Relaxed point defects in SrBi2O4 (C2/m)

Each is one defect in a periodic cell, named by the atoms that it adds and removes. Nearby atoms may have rearranged, and its site needn't be the most stable one. Unless it was free, the lattice is the bulk crystal's, which may come from another functional.

Ni in place of one Bi atom (Bi15NiO32Sr8, charge -1, atomic moments summing to 1.9 μB), relaxed in r2SCAN+rVV10:
56
Lattice="0.4813 -8.6559 -5.9718 -0.4813 -8.6559 5.9718 -9.1273 -2.164 -6.1495" pbc="T T T"
Sr -3.835 -8.694 -7.642
Bi -7.103 -15.14 -7.268
Bi -7.1 -10.825 -7.265
Bi -7.11 -6.484 -7.268
O -5.091 -10.823 -6.973
O -5.1 -6.542 -6.987
O -7.377 -12.982 -6.584
O -7.362 -8.666 -6.597
O -7.162 -4.336 -6.554
O -1.164 -10.821 -5.443
O -7.471 -15.139 -5.109
O -3.517 -12.946 -5.146
O -7.453 -10.824 -5.103
O -3.513 -8.699 -5.145
O -7.481 -6.502 -5.119
O -7.497 -2.161 -5.113
Bi -1.486 -8.686 -4.885
Bi -7.83 -17.307 -4.498
Sr -4.714 -15.131 -4.519
Bi -7.858 -12.986 -4.487
Sr -4.745 -10.821 -4.502
Bi -7.847 -8.658 -4.498
Sr -4.713 -6.51 -4.531
Bi -7.826 -4.332 -4.505
O -5.991 -17.32 -3.578
O -6.025 -12.998 -3.556
O -6.009 -8.635 -3.571
O -6.004 -4.334 -3.536
O -3.053 -2.167 -2.715
O -3.14 -15.156 -2.581
O -3.159 -10.826 -2.569
O -3.136 -6.476 -2.589
Bi -1.302 -15.211 -1.651
Bi -1.3 -10.826 -1.699
Sr -4.363 -8.642 -1.657
Bi -1.297 -6.426 -1.655
Sr -4.313 -4.296 -1.67
Sr -4.389 -12.994 -1.645
Bi -7.602 -10.839 -1.283
Ni -1.85 -2.164 -1.348
O -1.666 -17.386 -1.058
O -1.618 -12.993 -1.052
O -1.614 -8.652 -1.058
O -1.664 -4.255 -1.059
O -5.593 -10.791 -1.028
O -5.579 -6.472 -0.996
O -7.819 -8.651 -0.624
O -1.801 -15.147 0.431
O -1.828 -10.821 0.386
O -1.796 -6.493 0.428
O -4.023 -12.998 0.791
O -4.014 -8.64 0.793
Bi -2.015 -12.957 1.109
Bi -2.008 -8.685 1.104
Bi -1.972 -4.3 1.085
Sr -5.195 -10.819 1.447

Ni in place of one Bi atom (Bi15NiO32Sr8, charge +1, atomic moments summing to 1.8 μB), loosely relaxed in r2SCAN+rVV10:
56
Lattice="0.4813 -8.6559 -5.9718 -0.4813 -8.6559 5.9718 -9.1273 -2.164 -6.1495" pbc="T T T"
Sr -3.96 -8.572 -7.573
Bi -7.113 -15.171 -7.272
Bi -7.026 -10.828 -7.292
Bi -7.129 -6.447 -7.264
O -4.991 -10.821 -7.037
O -1.339 -8.926 -6.996
O -5.116 -6.487 -6.977
O -7.256 -12.99 -6.601
O -7.282 -8.656 -6.626
O -7.141 -4.32 -6.536
O -1.118 -10.819 -5.431
O -7.472 -15.149 -5.117
O -3.568 -12.955 -5.095
O -7.388 -10.822 -5.141
O -3.575 -8.687 -5.088
O -7.522 -6.494 -5.123
O -7.479 -2.154 -5.105
Bi -1.568 -8.632 -4.819
Bi -7.831 -17.309 -4.49
Sr -4.755 -15.166 -4.515
Bi -7.827 -12.98 -4.521
Sr -4.795 -10.825 -4.499
Bi -7.826 -8.666 -4.539
Sr -4.764 -6.468 -4.523
Bi -7.812 -4.321 -4.502
O -5.975 -17.326 -3.6
O -6.028 -8.616 -3.555
O -6.026 -13.009 -3.539
O -5.987 -4.33 -3.544
O -3.138 -15.155 -2.596
O -3.09 -10.83 -2.612
O -3.115 -6.475 -2.618
O -2.754 -2.165 -2.643
Bi -1.315 -15.216 -1.682
Bi -1.246 -10.831 -1.72
Sr -4.373 -8.669 -1.666
Bi -1.302 -6.431 -1.683
Sr -4.418 -12.969 -1.638
Sr -4.435 -4.424 -1.594
Bi -7.61 -10.839 -1.29
Ni -1.917 -2.164 -1.172
O -1.536 -13.047 -1.101
O -1.532 -8.601 -1.111
O -5.595 -10.776 -1.023
O -5.581 -6.544 -0.996
O -1.807 -4.055 -1.027
O -7.885 -8.663 -0.626
O -1.896 -15.222 0.364
O -1.787 -10.823 0.354
O -1.892 -6.42 0.358
O -3.968 -12.939 0.83
O -3.96 -8.702 0.822
Bi -1.948 -8.673 1.044
Bi -1.954 -12.975 1.054
Bi -2.04 -4.353 1.149
Sr -5.252 -10.82 1.425

Ni in place of one Bi atom (Bi15NiO32Sr8, charge -3), loosely relaxed in r2SCAN+rVV10:
56
Lattice="0.4813 -8.6559 -5.9718 -0.4813 -8.6559 5.9718 -9.1273 -2.164 -6.1495" pbc="T T T"
Sr -4.701 -9.071 -7.414
Bi -7.073 -14.833 -7.183
Bi -7.145 -6.454 -7.188
O -5.105 -6.459 -7.007
O -5.462 -11.29 -6.828
Ni -6.974 -12.209 -6.618
O -7.43 -4.245 -6.622
O -7.122 -8.607 -6.493
O -8.689 -12.804 -6.364
O -1.259 -10.799 -5.572
O -3.553 -8.713 -5.277
O -3.491 -12.987 -5.221
O -7.35 -15.07 -5.052
O -7.513 -6.343 -5.076
O -7.342 -2.065 -5.074
Bi -1.56 -8.638 -4.951
Sr -4.642 -6.457 -4.588
Bi -7.777 -17.249 -4.544
Sr -4.689 -15.138 -4.466
Bi -7.752 -8.606 -4.457
Bi -7.732 -4.193 -4.461
Sr -4.882 -10.933 -4.448
Bi -7.781 -12.925 -4.247
O -7.463 -10.744 -3.995
O -5.805 -4.316 -3.776
O -5.901 -17.282 -3.705
O -5.882 -8.435 -3.609
O -5.84 -13.09 -3.449
O -2.928 -14.847 -2.744
O -3.15 -10.83 -2.724
O -3.041 -6.497 -2.663
O -3.342 -2.076 -2.453
Bi -1.251 -10.755 -1.803
Bi -1.178 -15.112 -1.718
Sr -4.361 -8.605 -1.701
Bi -1.207 -6.453 -1.729
Sr -4.4 -4.336 -1.682
Bi -1.409 -2.112 -1.714
Sr -4.282 -12.939 -1.639
Bi -7.635 -10.726 -1.351
O -1.67 -8.604 -1.204
O -1.516 -17.272 -1.076
O -1.432 -12.933 -1.122
O -5.6 -10.751 -1.102
O -1.652 -4.315 -1.104
O -5.525 -6.475 -0.993
O -7.899 -8.525 -0.681
O -2.276 -10.794 0.164
O -1.794 -15.079 0.362
O -1.649 -6.492 0.376
O -3.888 -12.998 0.814
O -3.928 -8.535 0.76
Bi -1.916 -8.703 0.94
Bi -1.869 -12.863 0.974
Bi -1.988 -4.336 1.085
Sr -5.094 -10.756 1.329

Ni in place of one Bi atom (Bi15NiO32Sr8, charge -2, atomic moments summing to 1.1 μB), loosely relaxed in r2SCAN+rVV10:
56
Lattice="0.4813 -8.6559 -5.9718 -0.4813 -8.6559 5.9718 -9.1273 -2.164 -6.1495" pbc="T T T"
Sr -3.791 -8.739 -7.654
Bi -7.106 -15.134 -7.268
Bi -7.12 -10.816 -7.264
Bi -7.13 -6.477 -7.254
O -5.108 -10.82 -6.97
O -5.115 -6.58 -6.992
O -7.43 -12.975 -6.593
O -7.415 -8.666 -6.588
O -7.088 -4.337 -6.514
O -1.002 -10.826 -5.406
O -7.47 -15.132 -5.109
O -3.514 -12.92 -5.141
O -7.459 -10.824 -5.095
O -3.5 -8.729 -5.136
O -7.501 -6.505 -5.107
O -7.526 -2.156 -5.112
Bi -1.459 -8.714 -4.889
Bi -7.839 -17.3 -4.492
Sr -4.712 -15.117 -4.523
Bi -7.891 -12.985 -4.482
Sr -4.765 -10.821 -4.498
Bi -7.869 -8.66 -4.48
Sr -4.71 -6.521 -4.537
Bi -7.822 -4.333 -4.486
O -5.991 -17.329 -3.583
O -6.047 -13.002 -3.558
O -6.009 -8.623 -3.584
O -5.989 -4.34 -3.513
O -2.999 -2.157 -2.855
O -3.157 -15.156 -2.569
O -3.183 -10.834 -2.566
O -3.143 -6.471 -2.582
Bi -1.313 -10.831 -1.709
Sr -4.366 -8.633 -1.666
Sr -4.26 -4.247 -1.683
Bi -1.312 -15.199 -1.629
Sr -4.414 -13.004 -1.647
Bi -1.302 -6.442 -1.627
Ni -1.83 -2.162 -1.365
Bi -7.638 -10.854 -1.285
O -1.681 -17.364 -1.05
O -5.618 -10.777 -1.056
O -1.64 -12.984 -1.034
O -1.642 -8.669 -1.04
O -5.582 -6.451 -0.995
O -1.671 -4.281 -1.048
O -7.839 -8.649 -0.628
O -1.843 -10.826 0.377
O -1.784 -15.133 0.463
O -1.774 -6.512 0.467
O -4.05 -13.014 0.768
O -4.046 -8.621 0.768
Bi -2.052 -12.925 1.148
Bi -2.05 -8.728 1.148
Bi -1.951 -4.275 1.085
Sr -5.2 -10.822 1.429

Ni in place of one Bi atom (Bi15NiO32Sr8, atomic moments summing to 0.9 μB), loosely relaxed in r2SCAN+rVV10:
56
Lattice="0.4813 -8.6559 -5.9718 -0.4813 -8.6559 5.9718 -9.1273 -2.164 -6.1495" pbc="T T T"
Sr -3.893 -8.658 -7.605
Bi -7.11 -15.159 -7.265
Bi -7.084 -10.824 -7.271
Bi -7.116 -6.458 -7.263
O -5.065 -10.819 -6.993
O -1.319 -8.905 -7.015
O -5.105 -6.534 -6.997
O -7.337 -12.986 -6.591
O -7.346 -8.659 -6.616
O -7.101 -4.328 -6.534
O -1.052 -10.821 -5.437
O -7.472 -15.145 -5.108
O -3.556 -12.933 -5.094
O -7.446 -10.823 -5.116
O -3.552 -8.71 -5.097
O -7.495 -6.499 -5.118
O -7.476 -2.158 -5.11
Bi -1.531 -8.677 -4.84
Bi -7.815 -17.318 -4.495
Sr -4.74 -15.154 -4.523
Bi -7.862 -12.988 -4.501
Sr -4.801 -10.82 -4.492
Bi -7.85 -8.654 -4.521
Sr -4.743 -6.482 -4.538
Bi -7.79 -4.321 -4.501
O -5.962 -17.332 -3.606
O -6.036 -8.629 -3.558
O -6.048 -12.999 -3.538
O -5.963 -4.324 -3.55
O -3.144 -15.158 -2.59
O -3.11 -10.83 -2.607
O -3.141 -6.47 -2.603
O -2.899 -2.167 -2.646
Bi -1.321 -15.245 -1.67
Sr -4.407 -12.989 -1.653
Bi -1.269 -10.827 -1.708
Sr -4.37 -8.645 -1.672
Bi -1.32 -6.395 -1.677
Sr -4.376 -4.339 -1.622
Bi -7.582 -10.844 -1.283
Ni -1.901 -2.166 -1.203
O -1.539 -13.043 -1.089
O -1.539 -8.601 -1.099
O -5.57 -10.778 -1.017
O -5.582 -6.498 -1
O -1.799 -4.078 -1.044
O -7.841 -8.659 -0.625
O -1.856 -15.218 0.386
O -1.843 -10.821 0.355
O -1.861 -6.422 0.377
O -3.981 -12.99 0.78
O -3.976 -8.649 0.782
Bi -1.977 -12.974 1.065
Bi -1.973 -8.667 1.057
Bi -2.015 -4.31 1.131
Sr -5.157 -10.824 1.45

Ni in place of one Bi atom (Bi15NiO32Sr8, charge +3, atomic moments summing to 1.8 μB), loosely relaxed in r2SCAN+rVV10:
56
Lattice="0.4813 -8.6559 -5.9718 -0.4813 -8.6559 5.9718 -9.1273 -2.164 -6.1495" pbc="T T T"
Sr -3.974 -8.578 -7.572
Bi -7.134 -6.494 -7.358
Bi -7.091 -15.148 -7.31
Bi -7.018 -10.848 -7.33
O -4.981 -10.848 -7.095
O -1.348 -8.948 -6.906
O -5.148 -6.508 -6.932
O -7.122 -4.32 -6.678
O -7.276 -12.988 -6.623
O -7.277 -8.65 -6.643
O -0.805 -10.807 -5.354
O -3.506 -12.942 -5.167
O -7.361 -10.825 -5.161
O -7.725 -6.478 -5.227
O -7.673 -2.174 -5.199
O -7.435 -15.142 -5.144
O -3.565 -8.714 -5.086
Bi -1.562 -8.597 -4.732
Bi -7.859 -4.324 -4.71
Bi -7.827 -8.713 -4.574
Bi -7.861 -17.25 -4.528
Sr -4.73 -15.155 -4.55
Bi -7.798 -12.985 -4.531
Sr -4.77 -10.862 -4.528
Sr -4.747 -6.498 -4.505
O -6.025 -17.341 -3.606
O -5.975 -13.014 -3.577
O -6.022 -8.583 -3.594
O -6.127 -4.34 -3.576
O -3.168 -15.151 -2.568
O -3.104 -10.836 -2.603
O -3.058 -6.492 -2.619
O -2.631 -2.156 -2.534
Bi -1.272 -10.86 -1.688
Sr -4.358 -8.677 -1.651
Bi -1.364 -15.182 -1.62
Sr -4.468 -12.959 -1.576
Bi -1.264 -6.479 -1.64
Sr -4.391 -4.418 -1.636
Bi -7.625 -10.788 -1.379
O -1.522 -8.617 -1.076
O -5.557 -6.515 -1.051
Ni -1.777 -2.153 -1.068
O -1.611 -13.053 -1.042
O -5.634 -10.752 -1
O -1.737 -4.015 -0.966
O -7.853 -8.661 -0.643
O -1.958 -15.22 0.421
O -1.837 -10.832 0.381
O -1.842 -6.424 0.406
O -3.964 -8.699 0.85
O -4.035 -12.911 0.95
Bi -2.008 -12.961 1.125
Bi -1.951 -8.699 1.082
Bi -1.995 -4.382 1.197
Sr -5.285 -10.764 1.425

Ni in place of one Bi atom (Bi15NiO32Sr8, charge +2, atomic moments summing to 1 μB), loosely relaxed in r2SCAN+rVV10:
56
Lattice="0.4813 -8.6559 -5.9718 -0.4813 -8.6559 5.9718 -9.1273 -2.164 -6.1495" pbc="T T T"
Sr -3.941 -8.569 -7.562
Bi -7.1 -15.167 -7.269
Bi -7.011 -10.825 -7.304
Bi -7.132 -6.47 -7.316
O -4.98 -10.834 -7.07
O -1.302 -8.924 -6.97
O -5.138 -6.489 -6.945
O -7.278 -12.988 -6.616
O -7.276 -8.647 -6.62
O -7.164 -4.318 -6.617
O -0.973 -10.817 -5.394
O -7.381 -10.825 -5.15
O -7.64 -6.483 -5.168
O -7.47 -15.139 -5.117
O -3.55 -12.946 -5.127
O -3.575 -8.706 -5.087
O -7.574 -2.168 -5.147
Bi -1.567 -8.619 -4.807
Bi -7.826 -4.324 -4.616
Bi -7.858 -17.271 -4.487
Sr -4.748 -15.152 -4.508
Bi -7.835 -12.978 -4.52
Sr -4.788 -10.841 -4.505
Bi -7.851 -8.699 -4.541
Sr -4.758 -6.514 -4.505
O -6.012 -17.331 -3.585
O -6.055 -8.606 -3.556
O -6.052 -4.34 -3.556
O -6.032 -13.004 -3.542
O -3.144 -15.15 -2.586
O -3.114 -10.832 -2.593
O -3.088 -6.486 -2.617
O -2.68 -2.164 -2.618
Bi -1.323 -15.191 -1.665
Bi -1.276 -10.845 -1.697
Sr -4.374 -8.663 -1.656
Bi -1.277 -6.465 -1.67
Sr -4.436 -12.979 -1.612
Sr -4.377 -4.417 -1.609
Bi -7.62 -10.814 -1.342
O -1.58 -13.035 -1.06
O -1.531 -8.624 -1.082
Ni -1.843 -2.162 -1.141
O -5.618 -10.776 -0.996
O -5.571 -6.523 -1.005
O -1.741 -4.054 -1.01
O -7.877 -8.669 -0.618
O -1.916 -15.212 0.383
O -1.824 -10.829 0.374
O -1.87 -6.43 0.372
O -3.974 -8.69 0.839
O -4.023 -12.929 0.892
Bi -2 -12.968 1.099
Bi -1.966 -8.683 1.078
Bi -2.025 -4.365 1.148
Sr -5.262 -10.774 1.444
